Relaxed structures: R-3m B6P(10-11) on F-43m BN(110)

2 cells of B6P(10-11) on 6 of BN(110), with [1-210] along [1-1-1]; the film is strained by +4.7% and +2.9% in the plane and −1.4% along its normal. The learned potential PET-MAD placed the film on the substrate, for up to three pairs of terminations. DFT then relaxed up to 6 Å on each side of the interface, with the rest of the substrate held and the rest of the film rigid, and the same atoms of each slab alone.

The interface (162 B, 66 N and 16 P atoms), relaxed in r2SCAN+rVV10:
244
Lattice="5.1061 3.6106 0 -5.1061 7.2211 0 0 0 46.08" pbc="T T F"
N -1.277 2.765 7.11
N 1.276 2.765 7.11
N 3.829 2.765 7.11
N -3.83 6.375 7.11
N -1.277 6.375 7.11
N 1.276 6.375 7.11
B 0 3.421 7.329
B 2.553 3.421 7.329
B -2.554 7.031 7.329
B -0.001 7.031 7.329
B 2.553 7.031 7.329
B -0.001 10.642 7.329
B 1.276 1.801 8.333
B -1.277 5.412 8.333
B 1.276 5.412 8.333
B 3.829 5.412 8.333
B -1.277 9.022 8.333
B 1.276 9.022 8.333
N 0 0.923 8.35
N -2.553 4.534 8.35
N 0 4.534 8.35
N 2.553 4.534 8.35
N -2.553 8.144 8.35
N 0 8.144 8.35
N -1.277 2.706 9.658
N 1.276 2.706 9.658
B 0 3.607 9.674
B 2.553 3.607 9.674
N -3.83 6.317 9.658
N -1.277 6.317 9.658
N 1.276 6.317 9.658
B -2.553 7.217 9.674
B 0 7.217 9.674
B 2.553 7.217 9.674
N -1.277 9.928 9.658
B 0 10.828 9.674
N 0 0.903 10.926
B -1.277 1.805 10.926
B 1.276 1.805 10.926
N -2.553 4.513 10.926
N 0 4.513 10.926
N 2.553 4.513 10.926
B -3.83 5.416 10.926
B -1.277 5.416 10.926
B 1.276 5.416 10.926
N -2.553 8.124 10.926
N 0 8.124 10.926
B -1.276 9.026 10.926
B 0 0 12.203
N -1.276 2.708 12.203
N 1.276 2.708 12.203
N 3.83 2.708 12.203
B -2.553 3.611 12.203
B 0 3.611 12.203
B 2.553 3.611 12.203
N -3.83 6.318 12.203
N -1.277 6.318 12.203
N 1.277 6.318 12.203
B -2.553 7.221 12.203
B 0 7.221 12.203
N 0 0.903 13.479
B -1.277 1.805 13.479
B 1.276 1.805 13.479
N -2.553 4.513 13.479
N 0 4.513 13.479
N 2.553 4.513 13.479
B -3.83 5.416 13.479
B -1.277 5.416 13.479
B 1.276 5.416 13.479
N -2.553 8.124 13.479
N 0 8.124 13.479
B -1.276 9.026 13.479
B 0 0 14.756
N -1.276 2.708 14.756
N 1.276 2.708 14.756
N 3.83 2.708 14.756
B -2.553 3.611 14.756
B 0 3.611 14.756
B 2.553 3.611 14.756
N -3.83 6.318 14.756
N -1.277 6.318 14.756
N 1.277 6.318 14.756
B -2.553 7.221 14.756
B 0 7.221 14.756
N 0 0.903 16.032
B -1.277 1.805 16.032
B 1.276 1.805 16.032
N -2.553 4.513 16.032
N 0 4.513 16.032
N 2.553 4.513 16.032
B -3.83 5.416 16.032
B -1.277 5.416 16.032
B 1.276 5.416 16.032
N -2.553 8.124 16.032
N 0 8.124 16.032
B -1.276 9.026 16.032
B -0.003 0.006 17.304
N -1.287 2.722 17.31
N 1.282 2.705 17.313
B 0 3.606 17.322
B 2.558 3.599 17.274
N -3.83 6.324 17.333
N -1.271 6.305 17.311
N 1.274 6.312 17.289
B -2.549 7.209 17.305
B 0.01 7.204 17.274
B 2.538 7.229 17.333
N -1.273 9.925 17.279
N -0.013 0.937 18.562
B -1.278 1.836 18.571
B 1.28 1.774 18.596
N -2.562 4.528 18.648
N 0.002 4.479 18.609
N 2.554 4.53 18.577
B -1.277 5.335 18.607
B -3.827 5.436 18.642
B 1.266 5.4 18.606
N -2.554 8.125 18.572
N 0.017 8.159 18.593
B -1.269 9.028 18.586
B 2.597 3.421 19.567
B 0.07 7.039 19.555
N 3.818 2.728 19.758
B 4.964 3.665 19.829
N 1.248 6.315 19.783
N -1.251 6.364 19.76
B -2.552 7.228 19.782
N -1.277 2.69 19.891
N 1.361 2.686 19.864
B 0.069 3.637 19.948
N -3.91 6.459 19.988
B 2.46 7.18 20.015
P 4.053 5.065 21.153
B -4.056 5.83 21.425
P -1.432 7.075 21.351
B 1.622 2.662 21.495
B 0.523 4.104 21.58
B 2.042 7.931 21.574
B 2.374 4.205 22.007
B 0.232 7.949 22.021
B 0.086 2.501 22.261
B -2.536 5.865 22.268
B -0.347 9.465 22.825
B 2.962 2.664 22.87
B 1.169 5.173 22.938
B -3.842 6.939 22.929
B 1.433 1.533 22.977
B 1.393 6.949 23.004
B -0.427 3.995 23.078
B -2.144 4.393 23.139
B 2.477 4.171 23.779
B 0.109 7.946 23.798
B 0.174 2.483 23.935
B -2.657 5.944 23.944
B 0.707 9.551 24.301
B 0.778 4.122 24.36
B 1.846 2.633 24.485
B 1.753 8.036 24.531
P 3.922 5.033 24.855
P -1.183 6.851 24.858
P 0.044 5.141 25.808
P 0.006 10.556 25.788
B 2.147 2.135 26.13
B 2.147 7.551 26.13
B 3.198 6.065 26.323
B -1.908 7.87 26.323
B -1.29 4.065 26.791
B 1.47 6.04 26.788
B -3.636 7.845 26.788
B -1.29 9.481 26.791
B 0.957 2.122 27.609
B 2.553 3.248 27.605
B -2.553 5.053 27.605
B 0.956 7.538 27.609
B -0.795 2.568 27.718
B 2.714 5.056 27.719
B -2.392 6.861 27.719
B -0.795 7.984 27.718
B -1.306 4.073 28.538
B 1.453 6.046 28.536
B -3.653 7.851 28.536
B -1.306 9.489 28.538
B 2.071 2.238 29.005
B 2.071 7.654 29.005
B 3.122 6.167 29.194
B -1.984 7.972 29.194
P 0.136 4.976 29.532
P 0.136 10.392 29.532
P 1.345 3.265 30.465
P 1.345 8.681 30.465
B 3.468 5.683 30.803
B -1.638 7.488 30.803
B 4.519 4.196 30.996
B -0.587 6.002 30.996
B 0.031 2.197 31.464
B 2.791 4.171 31.461
B -2.315 5.977 31.461
B 0.032 7.613 31.464
B -1.232 3.185 32.278
B 2.277 5.669 32.282
B -2.829 7.475 32.282
B -1.232 8.601 32.278
B 0.526 0.7 32.391
B 4.035 3.187 32.392
B -1.071 4.993 32.392
B 0.526 6.115 32.391
B 0.015 2.205 33.211
B 2.774 4.177 33.209
B -2.332 5.983 33.209
B 0.015 7.621 33.211
B 3.392 5.786 33.678
B -1.714 7.591 33.678
B 4.443 4.298 33.867
B -0.663 6.104 33.867
P 1.457 3.108 34.205
P 1.458 8.523 34.205
P 2.668 6.818 35.122
P -2.438 8.623 35.122
B 4.799 3.8 35.494
B -0.307 5.605 35.494
B 0.734 4.133 35.671
B 0.734 9.549 35.671
B -1.003 4.079 36.127
B 1.365 5.757 36.124
B -3.741 7.562 36.124
B -1.003 9.495 36.127
B 0.099 1.312 36.971
B 0.21 3.064 37.035
B 3.606 3.792 36.973
B 1.916 4.272 37.032
B -1.5 5.597 36.973
B -3.19 6.077 37.032
B 0.099 6.727 36.971
B 0.21 8.48 37.035
B -1.067 4.047 37.898
B 1.417 5.804 37.897
B -3.689 7.609 37.897
B -1.067 9.463 37.898
B 4.816 3.778 38.248
B -0.29 5.584 38.248
B 0.658 4.245 38.281
B 0.658 9.66 38.281
P 2.697 6.773 39.029
P -2.409 8.579 39.029

The strained slab of R-3m B6P(10-11) alone (96 B and 16 P atoms), relaxed in r2SCAN+rVV10:
112
Lattice="5.1061 3.6106 0 -5.1061 7.2211 0 0 0 32" pbc="T T F"
P 3.267 5.984 6.931
P -0.656 6.115 6.94
B 1.519 3.038 7.614
B 1.087 9.065 7.599
B 0.47 4.521 7.711
B 2.132 7.587 7.718
B -0.139 2.759 7.971
B 2.335 4.509 7.97
B -2.346 5.711 7.983
B 0.288 7.574 7.983
B -3.786 6.914 8.646
B -0.366 9.332 8.646
B 1.343 1.605 8.715
B 2.93 2.727 8.715
B -0.44 4.033 9.169
B -2.126 4.413 9.22
B 1.235 5.217 9.168
B 1.439 6.934 9.22
B 0.13 2.482 9.766
B 2.507 4.163 9.765
B -2.624 6.007 9.756
B 0.102 7.934 9.757
B 0.714 9.594 10.14
B 1.833 2.596 10.371
B 0.815 4.036 10.387
B 1.734 8.151 10.506
P 3.937 5.033 10.783
P -1.195 6.875 10.776
P 0.024 10.573 11.676
P 0.042 5.132 11.753
B 2.15 2.147 12.053
B 2.15 7.562 12.053
B 3.201 6.076 12.245
B -1.905 7.881 12.245
B -1.287 4.076 12.713
B 1.473 6.051 12.711
B -3.634 7.856 12.711
B -1.287 9.492 12.713
B 0.959 2.133 13.532
B 2.556 3.259 13.528
B -2.55 5.064 13.528
B 0.959 7.549 13.532
B -0.792 2.579 13.641
B 2.717 5.067 13.642
B -2.389 6.872 13.642
B -0.792 7.995 13.641
B -1.304 4.084 14.46
B 1.456 6.057 14.459
B -3.65 7.862 14.459
B -1.304 9.5 14.46
B 2.074 2.249 14.927
B 2.074 7.665 14.927
B 3.125 6.178 15.117
B -1.981 7.983 15.117
P 0.139 4.987 15.454
P 0.139 10.403 15.454
P 1.348 3.276 16.388
P 1.348 8.692 16.388
B 3.471 5.694 16.725
B -1.635 7.499 16.725
B 4.522 4.207 16.918
B -0.584 6.013 16.918
B 0.034 2.208 17.386
B 2.794 4.183 17.384
B -2.312 5.988 17.384
B 0.034 7.624 17.386
B -1.229 3.196 18.201
B 2.28 5.681 18.205
B -2.826 7.486 18.205
B -1.229 8.612 18.201
B 0.529 0.711 18.314
B 4.038 3.199 18.315
B -1.068 5.004 18.315
B 0.529 6.127 18.314
B 0.017 2.216 19.133
B 2.777 4.188 19.131
B -2.329 5.994 19.131
B 0.017 7.632 19.133
B 3.395 5.797 19.6
B -1.711 7.602 19.6
B 4.446 4.309 19.79
B -0.66 6.115 19.79
P 1.46 3.119 20.127
P 1.46 8.534 20.127
P 2.671 6.829 21.045
P -2.435 8.634 21.045
B 4.802 3.811 21.417
B -0.304 5.616 21.417
B 0.736 4.144 21.594
B 0.737 9.56 21.594
B -1 4.09 22.049
B 1.368 5.768 22.046
B -3.738 7.573 22.046
B -1 9.506 22.049
B 0.101 1.323 22.893
B 3.609 3.803 22.895
B -1.497 5.608 22.895
B 0.101 6.739 22.893
B 0.213 3.075 22.958
B 1.919 4.283 22.954
B -3.187 6.088 22.954
B 0.213 8.491 22.958
B -1.064 4.058 23.821
B 1.42 5.815 23.82
B -3.686 7.62 23.82
B -1.064 9.474 23.821
B 4.819 3.789 24.17
B 0.661 4.256 24.204
B -0.287 5.595 24.17
B 0.661 9.671 24.204
P 2.7 6.784 24.951
P -2.407 8.59 24.951
